Relaxed structures: Cm B4C(010) on C2/m As2Te3(100)

3 cells of B4C(010) on 3 of As2Te3(100), with [102] along [001]; the film is strained by +4.7% and −0.4% in the plane and −0.6% along its normal. The learned potential PET-MAD placed the film on the substrate, for up to three pairs of terminations. DFT then relaxed up to 6 Å on each side of the interface, with the rest of the substrate held and the rest of the film rigid, and the same atoms of each slab alone.

The strained slab of Cm B4C(010) alone (216 B and 54 C atoms), relaxed in r2SCAN+rVV10:
270
Lattice="0 10.0225 0 -12.0649 0 0 0 0 30.24" pbc="T T F"
B -11.626 0.296 6.9
B -2.991 2.134 6.923
B -3.582 3.637 6.9
B -7.012 5.475 6.923
B -7.604 6.977 6.9
B -11.034 8.816 6.923
B -10.077 0.006 7.39
B -4.557 2.434 7.399
B -2.034 3.347 7.39
B -8.578 5.775 7.399
B -6.056 6.688 7.39
B -0.535 9.116 7.399
B -9.267 2.927 7.9
B -1.224 6.268 7.9
B -5.246 9.609 7.9
B -0.698 0.707 8.201
B -3.612 1.123 8.188
B -11.023 1.348 8.153
C -1.942 1.848 8.219
C -10.647 2.835 8.229
C -7.871 2.968 8.196
B -4.719 4.048 8.201
B -7.634 4.464 8.188
B -2.98 4.689 8.154
C -5.963 5.188 8.219
C -2.604 6.176 8.229
C -11.892 6.309 8.196
B -8.741 7.389 8.201
B -11.656 7.805 8.188
B -7.001 8.029 8.154
C -9.985 8.529 8.219
C -6.626 9.517 8.229
C -3.849 9.65 8.196
B -9.904 0.098 9.091
B -4.661 2.404 9.117
B -1.861 3.439 9.091
B -8.683 5.744 9.117
B -5.882 6.78 9.091
B -0.639 9.085 9.117
B -6.968 0.397 9.46
B -7.603 2.099 9.477
B -10.989 3.738 9.46
B -11.625 5.44 9.477
B -2.946 7.079 9.46
B -3.582 8.781 9.477
B -11.631 0.449 9.597
B -2.956 2.056 9.618
B -3.587 3.789 9.597
B -6.978 5.397 9.617
B -7.609 7.13 9.597
B -10.999 8.737 9.617
B -8.64 0.732 10.055
B -5.929 1.749 10.065
B -0.597 4.073 10.055
B -9.95 5.09 10.065
B -4.618 7.413 10.055
B -1.907 8.431 10.065
C -11.838 1.314 10.948
B -8.704 2.358 10.938
B -11.58 2.923 10.94
B -6.999 2.923 10.942
C -3.795 4.655 10.948
B -0.66 5.699 10.938
B -11.021 6.264 10.942
B -3.536 6.264 10.94
C -7.816 7.995 10.948
B -4.682 9.04 10.938
B -7.558 9.605 10.94
B -2.977 9.604 10.942
C -5.95 0.217 10.953
C -2.643 1.204 10.954
B -1.204 1.24 10.962
C -9.972 3.558 10.953
C -6.664 4.545 10.954
B -5.226 4.581 10.962
C -1.929 6.899 10.953
C -10.686 7.886 10.954
B -9.247 7.922 10.962
B -8.647 0.716 11.855
B -5.921 1.783 11.852
B -0.604 4.057 11.855
B -9.942 5.123 11.852
B -4.626 7.398 11.855
B -1.899 8.464 11.852
B -11.63 0.438 12.309
B -2.938 2.079 12.3
B -3.586 3.779 12.309
B -6.959 5.419 12.3
B -7.608 7.12 12.309
B -10.981 8.76 12.3
B -6.96 0.409 12.384
B -7.606 2.109 12.372
B -10.981 3.75 12.384
B -11.628 5.45 12.372
B -2.938 7.09 12.384
B -3.585 8.79 12.372
B -9.942 0.112 12.831
B -4.627 2.388 12.828
B -1.898 3.453 12.831
B -8.649 5.729 12.828
B -5.92 6.793 12.831
B -0.606 9.069 12.828
B -0.674 0.688 13.73
B -3.535 1.232 13.731
B -11.034 1.277 13.729
C -1.943 1.892 13.73
C -10.705 2.884 13.731
B -9.277 2.946 13.731
C -7.839 2.971 13.73
B -4.696 4.028 13.73
B -7.557 4.573 13.731
B -2.991 4.618 13.729
C -5.964 5.232 13.73
C -2.662 6.225 13.731
C -11.86 6.312 13.73
B -1.233 6.287 13.731
B -8.718 7.369 13.73
B -11.579 7.914 13.731
B -7.013 7.959 13.729
C -9.986 8.573 13.73
C -6.683 9.566 13.731
B -5.255 9.628 13.731
C -3.817 9.653 13.73
B -9.942 0.112 14.631
B -4.626 2.387 14.634
B -1.899 3.453 14.631
B -8.647 5.728 14.634
B -5.921 6.794 14.631
B -0.604 9.068 14.634
B -6.959 0.408 15.078
B -7.608 2.108 15.088
B -10.981 3.749 15.078
B -11.63 5.449 15.088
B -2.938 7.09 15.078
B -3.586 8.79 15.088
B -11.628 0.438 15.15
B -2.938 2.079 15.163
B -3.585 3.779 15.15
B -6.96 5.42 15.163
B -7.606 7.12 15.15
B -10.981 8.761 15.163
B -8.649 0.717 15.607
B -5.92 1.782 15.609
B -0.606 4.058 15.607
B -9.942 5.123 15.609
B -4.627 7.399 15.607
B -1.898 8.464 15.609
C -5.964 0.221 16.509
C -2.662 1.214 16.51
C -11.86 1.301 16.509
B -1.233 1.276 16.51
B -8.718 2.358 16.509
B -11.579 2.902 16.51
B -7.013 2.948 16.508
C -9.986 3.562 16.509
C -6.683 4.555 16.51
B -5.255 4.617 16.51
C -3.817 4.642 16.509
B -0.674 5.699 16.509
B -3.535 6.243 16.51
B -11.034 6.288 16.508
C -1.943 6.903 16.509
C -10.705 7.896 16.51
B -9.277 7.957 16.51
C -7.839 7.983 16.509
B -4.696 9.04 16.509
B -7.557 9.584 16.51
B -2.991 9.629 16.508
B -8.647 0.716 17.413
B -5.921 1.783 17.41
B -0.604 4.057 17.413
B -9.942 5.123 17.41
B -4.626 7.398 17.413
B -1.899 8.464 17.41
B -11.63 0.438 17.867
B -6.96 0.409 17.942
B -7.606 2.109 17.929
B -2.938 2.079 17.857
B -10.981 3.75 17.942
B -3.586 3.779 17.867
B -11.628 5.45 17.929
B -6.959 5.419 17.857
B -7.608 7.12 17.867
B -2.938 7.09 17.942
B -10.981 8.76 17.857
B -3.585 8.79 17.929
B -9.942 0.112 18.388
B -4.627 2.388 18.385
B -1.898 3.453 18.388
B -8.649 5.729 18.385
B -5.92 6.793 18.388
B -0.606 9.069 18.385
B -9.26 2.911 19.242
B -1.217 6.252 19.242
B -5.239 9.592 19.242
B -0.67 0.694 19.293
B -3.541 1.245 19.29
B -11.024 1.261 19.289
C -1.936 1.879 19.288
C -10.69 2.879 19.28
C -7.831 2.976 19.292
B -4.692 4.035 19.293
B -7.563 4.586 19.29
B -2.981 4.602 19.289
C -5.958 5.219 19.288
C -2.647 6.22 19.28
C -11.853 6.317 19.292
B -8.713 7.375 19.293
B -11.585 7.926 19.29
B -7.003 7.943 19.289
C -9.979 8.56 19.288
C -6.669 9.561 19.28
C -3.81 9.657 19.292
B -9.949 0.092 20.175
B -4.618 2.398 20.18
B -1.905 3.433 20.175
B -8.639 5.739 20.18
B -5.927 6.774 20.175
B -0.596 9.079 20.18
B -6.961 0.393 20.617
B -7.6 2.114 20.637
B -10.982 3.734 20.617
B -11.622 5.455 20.637
B -2.939 7.074 20.617
B -3.578 8.795 20.637
B -11.617 0.428 20.737
B -2.957 2.076 20.746
B -3.574 3.768 20.737
B -6.978 5.417 20.746
B -7.596 7.109 20.737
B -11 8.758 20.746
B -8.664 0.717 21.116
B -5.899 1.786 21.116
B -0.621 4.058 21.116
B -9.92 5.127 21.116
B -4.643 7.399 21.116
B -1.877 8.468 21.116
C -2.606 1.152 21.954
C -11.938 1.349 21.954
C -6.627 4.493 21.954
C -3.895 4.69 21.954
C -10.649 7.833 21.954
C -7.916 8.031 21.954
C -5.949 0.16 22.053
B -8.722 2.396 22.074
B -11.617 2.841 22.051
B -6.995 2.998 22.074
C -9.971 3.5 22.053
B -0.679 5.736 22.074
B -3.573 6.182 22.051
B -11.017 6.339 22.074
C -1.928 6.841 22.053
B -4.701 9.077 22.074
B -7.595 9.523 22.051
B -2.974 9.68 22.074
B -1.244 1.258 22.309
B -5.266 4.599 22.309
B -9.287 7.94 22.309
B -8.535 0.798 22.832
B -6.031 1.671 22.822
B -0.492 4.139 22.832
B -10.052 5.012 22.822
B -4.513 7.48 22.832
B -2.009 8.352 22.822
B -6.999 0.468 23.341
B -11.02 3.809 23.341
B -2.977 7.15 23.341
B -7.564 1.995 23.364
B -11.586 5.335 23.364
B -3.542 8.676 23.364

The interface (48 As, 216 B, 54 C and 72 Te atoms), relaxed in r2SCAN+rVV10:
390
Lattice="0 10.0225 0 -12.0649 0 0 0 0 60.48" pbc="T T F"
Te -10.056 5.13 6.85
Te -6.034 5.13 6.85
Te -2.013 5.13 6.85
As -8.044 6.503 8.05
As -4.022 6.503 8.05
As -0.001 6.503 8.05
Te -8.052 1.828 8.264
Te -4.03 1.828 8.264
Te -0.009 1.828 8.264
As -10.063 3.485 9.389
As -6.042 3.485 9.389
As -2.02 3.485 9.389
Te -10.061 8.779 9.697
Te -6.039 8.779 9.697
Te -2.018 8.779 9.697
Te -8.046 5.363 10.414
Te -4.024 5.363 10.414
Te -0.003 5.363 10.414
As -8.053 0.605 10.725
As -4.031 0.605 10.725
As -0.009 0.605 10.725
Te -10.061 2.265 11.845
Te -6.039 2.265 11.845
Te -2.018 2.265 11.845
As -10.054 7.554 12.02
As -6.032 7.554 12.02
As -2.011 7.554 12.02
Te -8.043 8.959 13.227
Te -4.022 8.959 13.227
Te 0 8.959 13.227
Te -8.043 4.615 14.219
Te -4.022 4.615 14.219
Te 0 4.615 14.219
As -10.054 6.02 15.426
As -6.032 6.02 15.426
As -2.011 6.02 15.426
Te -10.054 1.298 15.602
Te -6.032 1.298 15.602
Te -2.011 1.298 15.602
As -8.043 2.949 16.711
As -4.022 2.949 16.711
As 0 2.949 16.711
Te -8.043 8.182 16.981
Te -4.022 8.182 16.981
Te 0 8.182 16.981
Te -10.054 4.8 17.768
Te -6.032 4.8 17.768
Te -2.011 4.8 17.768
As -10.054 0.011 18.038
As -6.032 0.011 18.038
As -2.011 0.011 18.038
Te -8.043 1.662 19.147
Te -4.022 1.662 19.147
Te 0 1.662 19.147
As -8.043 6.962 19.323
As -4.022 6.962 19.323
As 0 6.962 19.323
Te -10.054 8.367 20.53
Te -6.032 8.367 20.53
Te -2.011 8.367 20.53
Te -10.054 4.023 21.521
Te -6.032 4.023 21.521
Te -2.011 4.023 21.521
As -8.043 5.428 22.729
As -4.022 5.428 22.729
As 0 5.428 22.729
Te -8.043 0.706 22.904
Te -4.022 0.706 22.904
Te 0 0.706 22.904
As -10.054 2.357 24.013
As -6.032 2.357 24.013
As -2.011 2.357 24.013
Te -10.054 7.59 24.283
Te -6.032 7.59 24.283
Te -2.011 7.59 24.283
Te -8.043 4.208 25.071
Te -4.022 4.208 25.071
Te 0 4.208 25.071
As -8.043 9.442 25.341
As -4.022 9.442 25.341
As 0 9.442 25.341
Te -10.054 1.07 26.45
Te -6.032 1.07 26.45
Te -2.011 1.07 26.45
As -10.054 6.37 26.626
As -6.032 6.37 26.626
As -2.011 6.37 26.626
Te -8.043 7.775 27.833
Te -4.022 7.775 27.833
Te 0 7.775 27.833
Te -8.043 3.431 28.824
Te -4.022 3.431 28.824
Te 0 3.431 28.824
As -10.051 4.829 30.045
Te -6.078 0.07 30.105
Te -2.007 0.091 30.064
As -6.048 4.798 30.086
As -1.983 4.803 30.094
Te -10.067 0.014 30.215
As -7.985 1.635 31.315
As -0.047 1.636 31.274
As -4.028 1.777 31.271
Te -0.01 6.847 31.461
Te -8.059 6.864 31.496
Te -4.047 6.895 31.571
As -2.137 8.725 32.344
Te -6.016 3.446 32.382
Te -2.058 3.446 32.382
Te -10.077 3.594 32.401
As -5.92 8.712 32.403
As -10.073 8.85 32.674
Te -4.02 0.355 33.644
Te -8.076 0.391 33.748
Te -0.038 0.385 33.691
As -11.921 5.511 33.712
As -8.138 5.593 33.787
As -3.965 5.353 34.551
Te -6.03 7.051 34.972
Te -1.988 7.088 35.006
Te -10.095 6.945 35.104
B -11.826 1.691 36.738
B -3.675 5.002 36.666
B -2.45 6.123 37.01
B -10.64 2.618 37.08
B -6.431 7.442 37.22
B -10.526 0.945 37.343
B -2.432 4.21 37.364
B -6.62 9.115 37.397
B -8.102 6.679 37.511
B -8.064 8.238 37.465
B -0.594 0.528 37.591
B -4.501 3.87 37.654
B -12.04 3.241 37.755
B -3.937 6.605 37.851
B -8.049 9.966 37.891
C -8.537 5.398 38.131
C -9.521 0.248 38.216
C -6.597 0.364 38.226
C -1.418 3.467 38.212
C -10.591 3.621 38.237
B -1.686 1.782 38.339
C -5.386 6.74 38.276
C -2.49 7.009 38.278
B -9.825 8.641 38.28
B -6.143 1.869 38.388
C -4.579 2.417 38.392
B -7.264 4.407 38.39
B -10.017 5.051 38.365
B -5.622 5.08 38.36
B -11.397 7.998 38.377
B -2.147 8.563 38.411
C -0.596 9.145 38.387
B -3.349 1.276 38.468
B -11.325 6.43 39.155
B -8.565 7.618 39.191
B -3.269 9.694 39.244
B -0.592 0.741 39.338
B -7.247 2.936 39.265
B -4.579 4.036 39.372
B -9.673 1.062 39.627
B -10.307 2.763 39.646
B -1.591 4.379 39.613
B -2.256 6.101 39.641
B -5.594 7.672 39.62
B -6.248 9.416 39.641
B -10.202 7.74 39.748
B -2.225 1.026 39.827
B -6.229 4.327 39.815
B -9.74 6.073 39.78
B -1.61 9.403 39.843
B -5.603 2.668 39.854
B -0.529 5.746 40.134
B -11.337 1.377 40.203
B -8.586 2.381 40.165
B -3.269 4.698 40.206
B -7.29 8.066 40.2
B -4.556 9.062 40.165
B -10.246 0.203 41.078
B -5.646 0.208 41.084
C -8.64 0.841 41.062
C -5.303 1.788 41.147
B -3.872 1.847 41.123
C -2.449 1.965 41.111
B -11.38 3.003 41.077
B -9.669 3.567 41.077
B -2.181 3.553 41.076
C -0.577 4.189 41.065
C -9.361 5.191 41.081
B -7.925 5.222 41.057
C -6.497 5.28 41.096
B -3.338 6.329 41.079
B -6.229 6.882 41.081
B -1.624 6.9 41.082
C -4.614 7.511 41.068
B -11.907 8.525 41.075
C -1.281 8.497 41.127
C -10.475 8.614 41.087
B -7.36 9.673 41.069
B -11.326 1.341 41.992
B -8.6 2.407 41.989
B -3.283 4.681 41.992
B -0.556 5.748 41.989
B -7.305 8.022 41.992
B -4.578 9.089 41.989
B -2.244 1.062 42.446
B -5.617 2.703 42.436
B -6.266 4.403 42.446
B -9.639 6.044 42.436
B -10.287 7.744 42.446
B -1.595 9.385 42.436
B -9.639 1.033 42.521
B -10.286 2.733 42.508
B -1.595 4.374 42.521
B -2.242 6.074 42.508
B -5.617 7.715 42.521
B -6.264 9.415 42.508
B -0.556 0.736 42.967
B -7.306 3.012 42.964
B -4.577 4.077 42.967
B -11.328 6.353 42.964
B -8.599 7.418 42.967
B -3.285 9.694 42.964
C -9.362 0.168 43.867
B -7.934 0.23 43.868
C -6.496 0.255 43.867
B -3.353 1.312 43.867
B -6.214 1.856 43.868
B -1.649 1.902 43.866
C -4.622 2.516 43.867
C -1.319 3.509 43.867
B -11.956 3.571 43.868
C -10.518 3.596 43.867
B -7.375 4.653 43.867
B -10.236 5.197 43.868
B -5.67 5.243 43.866
C -8.643 5.857 43.867
C -5.341 6.85 43.867
B -3.912 6.912 43.868
C -2.474 6.937 43.867
B -11.397 7.994 43.867
B -2.193 8.538 43.868
B -9.692 8.583 43.866
C -0.6 9.198 43.867
B -0.556 0.737 44.768
B -7.305 3.011 44.771
B -4.578 4.077 44.768
B -11.326 6.352 44.771
B -8.6 7.418 44.768
B -3.283 9.693 44.771
B -9.639 1.033 45.215
B -10.287 2.733 45.225
B -1.595 4.373 45.215
B -2.244 6.074 45.225
B -5.617 7.714 45.215
B -6.266 9.415 45.225
B -2.242 1.063 45.287
B -5.617 2.704 45.299
B -6.264 4.404 45.287
B -9.639 6.045 45.299
B -10.286 7.745 45.287
B -1.595 9.385 45.299
B -11.328 1.342 45.743
B -8.599 2.406 45.746
B -3.285 4.683 45.743
B -0.556 5.747 45.746
B -7.306 8.023 45.743
B -4.577 9.088 45.746
B -10.236 0.186 46.647
B -5.67 0.231 46.645
C -8.643 0.846 46.646
C -5.341 1.838 46.646
B -3.912 1.9 46.647
C -2.474 1.925 46.646
B -11.397 2.982 46.646
B -2.193 3.527 46.647
B -9.692 3.572 46.645
C -0.6 4.187 46.646
C -9.362 5.179 46.646
B -7.934 5.241 46.647
C -6.496 5.266 46.646
B -3.353 6.323 46.646
B -6.214 6.868 46.647
B -1.649 6.913 46.645
C -4.622 7.527 46.646
C -1.319 8.52 46.646
B -11.956 8.582 46.647
C -10.518 8.607 46.646
B -7.375 9.664 46.646
B -11.326 1.341 47.549
B -8.6 2.407 47.547
B -3.283 4.681 47.549
B -0.556 5.748 47.547
B -7.305 8.022 47.549
B -4.578 9.089 47.547
B -2.244 1.062 48.004
B -5.617 2.703 47.994
B -6.266 4.403 48.004
B -9.639 6.044 47.994
B -10.287 7.744 48.004
B -1.595 9.385 47.994
B -9.639 1.033 48.078
B -10.286 2.733 48.066
B -1.595 4.374 48.078
B -2.242 6.074 48.066
B -5.617 7.715 48.078
B -6.264 9.415 48.066
B -0.556 0.736 48.525
B -7.306 3.012 48.522
B -4.577 4.077 48.525
B -11.328 6.353 48.522
B -8.599 7.418 48.525
B -3.285 9.694 48.522
C -9.355 0.143 49.389
B -7.922 0.192 49.39
C -6.492 0.279 49.397
B -3.347 1.323 49.438
B -6.213 1.867 49.423
B -1.639 1.89 49.422
C -4.616 2.496 49.446
B -11.943 3.533 49.39
C -1.311 3.484 49.389
C -10.514 3.62 49.397
B -7.369 4.664 49.438
B -10.234 5.207 49.423
B -5.66 5.23 49.422
C -8.638 5.837 49.446
C -5.333 6.824 49.389
B -3.9 6.874 49.39
C -2.471 6.96 49.397
B -11.39 8.005 49.438
B -2.191 8.548 49.423
B -9.682 8.571 49.422
C -0.595 9.178 49.446
B -7.303 3.024 50.308
B -11.324 6.365 50.308
B -3.281 9.706 50.308
B -0.543 0.721 50.358
B -4.564 4.062 50.358
B -8.586 7.403 50.358
B -9.661 1.04 50.684
B -10.242 2.694 50.68
B -1.618 4.38 50.684
B -2.199 6.035 50.68
B -5.639 7.721 50.684
B -6.22 9.375 50.68
B -2.259 1.097 50.866
B -5.612 2.68 50.868
B -6.281 4.438 50.866
B -9.633 6.021 50.868
B -10.302 7.779 50.866
B -1.59 9.362 50.868
B -8.61 2.38 51.176
B -0.567 5.721 51.176
B -4.588 9.062 51.176
B -11.309 1.349 51.305
B -3.265 4.689 51.305
B -7.287 8.03 51.305
B -11.382 2.967 52.005
B -3.339 6.308 52.005
B -7.361 9.649 52.005
B -10.164 0.208 52.116
C -8.625 0.779 52.127
B -2.121 3.549 52.116
C -0.581 4.12 52.127
B -6.142 6.89 52.116
C -4.603 7.461 52.127
B -5.678 0.109 52.161
C -5.38 1.746 52.24
B -9.7 3.45 52.161
C -9.402 5.087 52.24
B -1.657 6.791 52.161
C -1.358 8.427 52.24
C -2.473 2.017 52.269
C -6.495 5.358 52.269
C -10.517 8.699 52.269
B -3.907 1.539 52.647
B -7.929 4.88 52.647
B -11.951 8.22 52.647
B -8.625 2.171 52.916
B -0.581 5.512 52.916
B -4.603 8.852 52.916
B -6.325 2.591 53.047
B -10.347 5.932 53.047
B -2.303 9.273 53.047
B -2.437 0.916 53.331
B -6.458 4.257 53.331
B -10.48 7.598 53.331
B -7.682 3.308 53.633
B -11.703 6.648 53.633
B -3.66 9.989 53.633

The strained slab of Cm B4C(010) alone (216 B and 54 C atoms), relaxed in r2SCAN+rVV10:
270
Lattice="0 10.0225 0 -12.0649 0 0 0 0 30.24" pbc="T T F"
B -11.904 1.641 6.622
B -3.778 4.956 6.675
B -10.716 2.553 6.983
B -2.594 5.877 7.046
B -10.631 0.872 7.229
B -2.522 4.145 7.277
B -6.584 7.455 7.28
B -6.716 9.078 7.261
B -8.123 8.184 7.377
B -0.633 0.464 7.481
B -4.572 3.763 7.512
B -8.124 6.612 7.514
B -0.051 3.181 7.648
B -4.025 6.522 7.646
B -8.119 9.957 7.801
C -8.613 5.322 8.035
C -9.597 0.197 8.092
C -6.678 0.321 8.129
C -1.486 3.395 8.109
C -10.666 3.566 8.126
C -5.481 6.649 8.116
C -2.573 6.981 8.107
B -1.739 1.713 8.229
B -10.108 5.01 8.237
B -5.712 4.991 8.226
B -9.835 8.564 8.169
B -6.201 1.815 8.279
C -4.639 2.34 8.275
B -7.333 4.317 8.276
B -11.451 7.933 8.286
B -2.202 8.517 8.264
C -0.642 9.08 8.27
B -3.405 1.206 8.361
B -11.371 6.355 9.034
B -8.642 7.576 9.132
B -3.322 9.631 9.127
B -0.647 0.679 9.227
B -7.308 2.871 9.169
B -4.644 3.985 9.249
B -9.739 1.005 9.51
B -10.367 2.705 9.528
B -1.646 4.317 9.499
B -2.299 6.058 9.511
B -5.663 7.624 9.496
B -6.307 9.369 9.527
B -10.273 7.67 9.634
B -2.276 0.96 9.716
B -5.655 2.609 9.741
B -6.29 4.259 9.7
B -9.762 6.01 9.659
B -1.664 9.334 9.72
B -0.581 5.687 10.014
B -4.612 9.003 10.042
B -11.397 1.32 10.091
B -8.647 2.316 10.053
B -3.327 4.652 10.083
B -7.344 8.025 10.1
C -0.632 4.134 10.949
B -7.971 5.159 10.946
C -4.664 7.459 10.943
B -10.301 0.15 10.963
B -5.696 0.155 10.969
C -8.697 0.786 10.95
C -5.354 1.734 11.035
B -3.923 1.793 11.008
C -2.502 1.911 10.993
B -11.435 2.948 10.962
B -9.725 3.511 10.958
B -2.237 3.502 10.963
C -9.406 5.133 10.97
C -6.544 5.227 10.976
B -3.386 6.28 10.952
B -6.279 6.829 10.961
B -1.673 6.845 10.962
C -1.339 8.441 11.012
B -11.967 8.47 10.962
C -10.534 8.562 10.966
B -7.41 9.625 10.963
B -11.378 1.289 11.876
B -8.651 2.355 11.873
B -3.335 4.63 11.876
B -0.608 5.696 11.873
B -7.356 7.971 11.876
B -4.63 9.037 11.873
B -2.295 1.011 12.33
B -5.668 2.651 12.32
B -6.317 4.352 12.33
B -9.69 5.992 12.32
B -10.339 7.692 12.33
B -1.647 9.333 12.32
B -9.69 0.982 12.405
B -10.337 2.682 12.392
B -1.647 4.322 12.405
B -2.294 6.022 12.392
B -5.668 7.663 12.405
B -6.315 9.363 12.392
B -7.358 2.96 12.849
B -11.379 6.301 12.849
B -3.336 9.642 12.849
B -0.607 0.684 12.851
B -4.629 4.025 12.851
B -8.65 7.366 12.851
C -9.414 0.116 13.752
B -7.986 0.178 13.752
C -6.548 0.203 13.751
B -3.405 1.26 13.751
B -6.266 1.805 13.752
B -1.7 1.85 13.75
C -4.673 2.465 13.751
B -12.007 3.519 13.752
C -10.569 3.544 13.751
C -1.371 3.457 13.752
B -7.427 4.601 13.751
B -10.287 5.146 13.752
B -5.722 5.191 13.75
C -8.695 5.805 13.751
C -5.392 6.798 13.752
B -3.964 6.86 13.752
C -2.526 6.885 13.751
B -11.448 7.942 13.751
B -9.743 8.532 13.75
B -2.244 8.486 13.752
C -0.652 9.146 13.751
B -0.608 0.685 14.652
B -7.356 2.959 14.655
B -4.63 4.026 14.652
B -11.378 6.3 14.655
B -8.651 7.367 14.652
B -3.335 9.641 14.655
B -9.69 0.981 15.099
B -10.339 2.681 15.109
B -1.647 4.322 15.099
B -2.295 6.022 15.109
B -5.668 7.663 15.099
B -6.317 9.363 15.109
B -2.294 1.011 15.171
B -5.668 2.652 15.184
B -6.315 4.352 15.171
B -9.69 5.993 15.184
B -10.337 7.693 15.171
B -1.647 9.334 15.184
B -11.379 1.29 15.627
B -8.65 2.355 15.63
B -3.336 4.631 15.627
B -0.607 5.696 15.63
B -7.358 7.972 15.627
B -4.629 9.036 15.63
B -10.287 0.134 16.531
B -5.722 0.18 16.529
C -8.695 0.794 16.53
C -5.392 1.787 16.53
B -3.964 1.849 16.531
C -2.526 1.874 16.53
B -11.448 2.931 16.53
B -9.743 3.521 16.529
B -2.244 3.475 16.531
C -0.652 4.135 16.53
C -9.414 5.128 16.53
B -7.986 5.189 16.531
C -6.548 5.215 16.53
B -3.405 6.271 16.53
B -6.266 6.816 16.531
B -1.7 6.861 16.529
C -4.673 7.476 16.53
B -12.007 8.53 16.531
C -1.371 8.468 16.53
C -10.569 8.555 16.53
B -7.427 9.612 16.53
B -11.378 1.289 17.433
B -8.651 2.355 17.431
B -3.335 4.63 17.433
B -0.608 5.696 17.431
B -7.356 7.971 17.433
B -4.63 9.037 17.431
B -2.295 1.011 17.888
B -10.337 2.682 17.95
B -5.668 2.651 17.878
B -6.317 4.352 17.888
B -9.69 5.992 17.878
B -2.294 6.022 17.95
B -10.339 7.692 17.888
B -1.647 9.333 17.878
B -6.315 9.363 17.95
B -9.69 0.982 17.962
B -1.647 4.322 17.962
B -5.668 7.663 17.962
B -0.607 0.684 18.409
B -7.358 2.96 18.406
B -4.629 4.025 18.409
B -11.379 6.301 18.406
B -8.65 7.366 18.409
B -3.336 9.642 18.406
C -9.406 0.091 19.273
B -7.973 0.14 19.274
C -6.544 0.227 19.281
B -3.399 1.272 19.322
B -6.264 1.815 19.307
B -1.69 1.838 19.306
C -4.668 2.444 19.33
C -1.363 3.432 19.273
B -11.995 3.481 19.274
C -10.566 3.568 19.281
B -7.42 4.613 19.322
B -10.286 5.156 19.307
B -5.712 5.179 19.306
C -8.69 5.785 19.33
C -5.384 6.773 19.273
B -3.951 6.822 19.274
C -2.522 6.909 19.281
B -11.442 7.953 19.322
B -9.734 8.52 19.306
B -2.243 8.497 19.307
C -0.646 9.126 19.33
B -0.594 0.669 20.242
B -7.354 2.972 20.192
B -4.616 4.01 20.242
B -11.376 6.313 20.192
B -8.637 7.351 20.242
B -3.333 9.654 20.192
B -9.713 0.988 20.568
B -10.293 2.642 20.564
B -1.669 4.329 20.568
B -2.25 5.983 20.564
B -5.691 7.669 20.568
B -6.272 9.324 20.564
B -2.311 1.046 20.75
B -5.663 2.628 20.753
B -6.332 4.387 20.75
B -9.685 5.969 20.753
B -10.354 7.727 20.75
B -1.642 9.31 20.753
B -8.662 2.329 21.06
B -0.618 5.67 21.06
B -4.64 9.01 21.06
B -11.36 1.297 21.189
B -3.317 4.638 21.189
B -7.338 7.979 21.189
B -11.434 2.916 21.889
B -3.39 6.256 21.889
B -7.412 9.597 21.889
B -5.73 0.058 22.045
B -10.216 0.156 22
C -8.676 0.727 22.011
B -9.751 3.398 22.045
B -2.172 3.497 22
C -0.633 4.068 22.011
B -1.708 6.739 22.045
B -6.194 6.838 22
C -4.654 7.409 22.011
C -5.432 1.694 22.125
C -9.453 5.035 22.125
C -1.41 8.376 22.125
C -2.525 1.966 22.153
C -6.547 5.306 22.153
C -10.568 8.647 22.153
B -3.959 1.487 22.531
B -7.98 4.828 22.531
B -12.002 8.169 22.531
B -8.676 2.119 22.8
B -0.633 5.46 22.8
B -4.654 8.801 22.8
B -6.377 2.539 22.931
B -10.398 5.88 22.931
B -2.355 9.221 22.931
B -2.488 0.865 23.215
B -6.51 4.205 23.215
B -10.532 7.546 23.215
B -7.733 3.256 23.517
B -11.755 6.597 23.517
B -3.712 9.938 23.517
